Relaxed point defects in CsAu (Pm-3m)

Each is one defect in a periodic cell, named by the atoms that it adds and removes. Nearby atoms may have rearranged, and its site needn't be the most stable one. Unless it was free, the lattice is the bulk crystal's, which may come from another functional.

One Cs vacancy (Au54Cs53, charge -1), relaxed in r2SCAN:
107
Lattice="12.8222 12.8222 0 12.8222 0 -12.8222 0 12.8222 -12.8222" pbc="T T T"
Au 19.233 19.233 -23.508
Au 15.101 15.103 -23.369
Au 23.369 23.369 -23.367
Cs 12.823 12.823 -21.636
Cs 17.116 17.116 -21.351
Cs 21.348 21.348 -21.347
Au 10.7 10.699 -19.252
Au 14.942 10.7 -19.254
Au 10.701 14.943 -19.255
Au 14.943 14.943 -19.254
Au 19.233 14.961 -19.233
Au 14.96 19.233 -19.233
Au 19.233 19.233 -19.234
Au 23.506 19.234 -19.234
Au 19.233 23.506 -19.233
Cs 12.822 12.822 -17.151
Cs 8.554 8.554 -17.09
Cs 12.823 8.553 -17.091
Cs 17.09 8.554 -17.09
Cs 8.553 12.823 -17.091
Cs 17.091 12.822 -17.091
Cs 8.554 17.09 -17.09
Cs 12.822 17.091 -17.091
Cs 17.09 17.09 -17.091
Cs 21.352 17.115 -17.114
Cs 17.117 21.349 -17.117
Au 23.367 15.101 -15.101
Au 15.098 23.369 -15.101
Au 10.687 10.686 -14.958
Au 14.958 10.686 -14.959
Au 10.686 14.958 -14.959
Au 14.958 14.958 -14.958
Au 19.233 19.233 -14.963
Au 10.701 6.392 -14.944
Au 14.944 6.389 -14.942
Au 6.392 10.701 -14.945
Au 19.252 10.699 -14.945
Au 6.39 14.945 -14.944
Au 19.251 14.945 -14.946
Au 10.701 19.255 -14.944
Au 14.943 19.252 -14.944
Cs 12.821 4.007 -12.822
Cs 8.528 4.294 -12.822
Cs 4.295 8.527 -12.822
Cs 12.823 8.493 -12.822
Cs 8.553 8.553 -12.822
Cs 17.09 8.553 -12.822
Cs 4.009 12.821 -12.821
Cs 8.495 12.822 -12.822
Cs 12.822 12.822 -12.822
Cs 17.15 12.822 -12.822
Cs 21.635 12.824 -12.825
Cs 8.554 17.091 -12.822
Cs 17.091 17.091 -12.822
Cs 12.822 17.15 -12.822
Cs 12.824 21.635 -12.823
Au 6.411 6.411 -10.681
Au 10.701 6.392 -10.7
Au 14.943 6.389 -10.701
Au 6.393 10.7 -10.7
Au 10.687 10.686 -10.687
Au 14.958 10.686 -10.685
Au 19.254 10.7 -10.701
Au 6.391 14.945 -10.7
Au 19.251 14.944 -10.7
Au 10.686 14.958 -10.686
Au 14.958 14.958 -10.686
Au 10.7 19.254 -10.701
Au 14.943 19.252 -10.7
Au 10.547 2.276 -10.545
Au 2.274 10.544 -10.543
Cs 8.554 8.554 -8.554
Cs 12.823 8.553 -8.554
Cs 17.09 8.554 -8.554
Cs 8.554 12.822 -8.553
Cs 17.091 12.822 -8.553
Cs 8.554 17.09 -8.554
Cs 12.822 17.091 -8.553
Cs 17.09 17.09 -8.554
Cs 8.527 -0.001 -8.528
Cs 8.527 4.295 -8.527
Cs 12.82 4.294 -8.528
Cs -0.001 8.528 -8.529
Cs 4.292 8.529 -8.53
Cs 4.295 12.822 -8.526
Cs 12.822 12.822 -8.494
Au 6.411 2.138 -6.412
Au 2.138 6.412 -6.412
Au 6.411 6.411 -6.411
Au 10.685 6.411 -6.411
Au 6.411 10.683 -6.411
Au 10.702 10.7 -6.391
Au 14.943 10.701 -6.39
Au 10.702 14.943 -6.39
Au 14.944 14.944 -6.391
Cs 4.295 0 -4.294
Cs 0 4.295 -4.295
Cs 4.294 4.295 -4.295
Cs 8.529 8.528 -4.294
Cs 12.824 8.527 -4.295
Cs 8.527 12.822 -4.297
Cs 12.822 12.822 -4.008
Au 2.278 2.277 -2.278
Au 10.542 10.542 -2.279
Au 6.41 6.41 -2.136
Cs 4.294 4.295 0.001
Cs 8.527 8.526 0
